Relaxed point defects in LuTiO3 (Pnma)

Each is one defect in a periodic cell, named by the atoms that it adds and removes. Nearby atoms may have rearranged, and its site needn't be the most stable one. Unless it was free, the lattice is the bulk crystal's, which may come from another functional.

One Lu vacancy (Lu15O48Ti16, net moment 13 μB), relaxed in r2SCAN:
79
Lattice="0 0 10.4681 -5.6516 7.5466 5.2341 0 -15.0933 -20.9363" pbc="T T T"
O -0.197 -13.207 -16.138
Lu -3.252 -9.41 -15.821
Ti -5.624 -7.493 -15.596
O -1.07 -11.757 -14.084
O -2.559 -9.423 -13.74
Ti -2.811 -11.318 -13.091
Ti -2.936 -7.482 -13.073
Lu -0.43 -9.417 -12.95
O -4.535 -8.151 -12.032
O -1.688 -10.841 -11.468
O -1.767 -7.993 -11.449
O -0.251 -13.207 -11.117
Lu -3.227 -9.463 -10.605
Ti -5.624 -7.504 -10.53
O -3.922 -7.076 -9.475
O -3.922 -4.244 -9.475
O -1.166 -11.683 -8.938
O -1.08 -7.076 -8.828
O -2.568 -9.414 -8.52
Lu -5.252 -5.66 -7.986
Ti -2.795 -11.337 -7.869
Ti -2.845 -7.542 -7.846
Ti -2.845 -3.778 -7.846
Lu -0.431 -9.401 -7.735
O -3.126 -5.66 -7.159
O -4.609 -8.022 -6.859
O -4.609 -3.298 -6.859
O -1.707 -10.857 -6.234
O -1.727 -8.037 -6.245
O -0.32 -5.66 -5.902
Lu -3.252 -1.91 -5.353
Ti -0.013 -7.563 -5.23
Lu -2.423 -5.66 -5.075
Ti -5.624 -3.827 -5.128
O -5.385 -1.876 -4.571
O -3.832 -7.235 -4.398
O -3.832 -4.085 -4.398
O -1.119 -7.079 -3.588
O -1.119 -4.241 -3.588
O -2.559 -1.897 -3.272
Ti -2.936 -3.838 -2.605
Lu -0.43 -1.903 -2.482
O -3.061 -5.66 -1.953
O -4.535 -3.169 -1.564
O -4.576 -0.402 -1.644
O -1.767 -3.327 -0.981
O -1.688 -0.479 -1
O -0.275 -5.66 -0.696
Ti -5.624 -3.816 -0.061
Lu -3.227 -1.857 -0.136
Lu -2.408 -5.66 0.114
O -5.365 -1.877 0.688
O -3.917 0.473 0.987
O -3.917 3.301 0.987
O -1.166 0.363 1.53
O -1.08 -4.244 1.64
O -2.568 -1.906 1.948
Lu -5.249 1.887 2.465
Ti -2.795 0.017 2.599
Lu -0.431 -1.919 2.734
O -3.096 1.887 3.303
O -4.553 -0.457 3.595
O -4.553 4.231 3.595
O -1.727 -3.283 4.224
O -1.707 -0.463 4.234
Ti -0.013 -3.757 5.238
Ti -5.65 0.012 5.23
Ti -5.65 3.761 5.23
Lu -2.378 1.887 5.368
O -5.385 5.649 5.897
O -3.889 0.466 6.216
O -3.889 3.308 6.216
O -1.07 0.437 6.852
Ti -2.811 -0.002 7.846
Lu -5.217 1.887 7.751
O -3.06 1.887 8.549
O -4.576 4.176 8.824
Lu -2.377 1.887 10.638
O -5.365 5.651 11.156
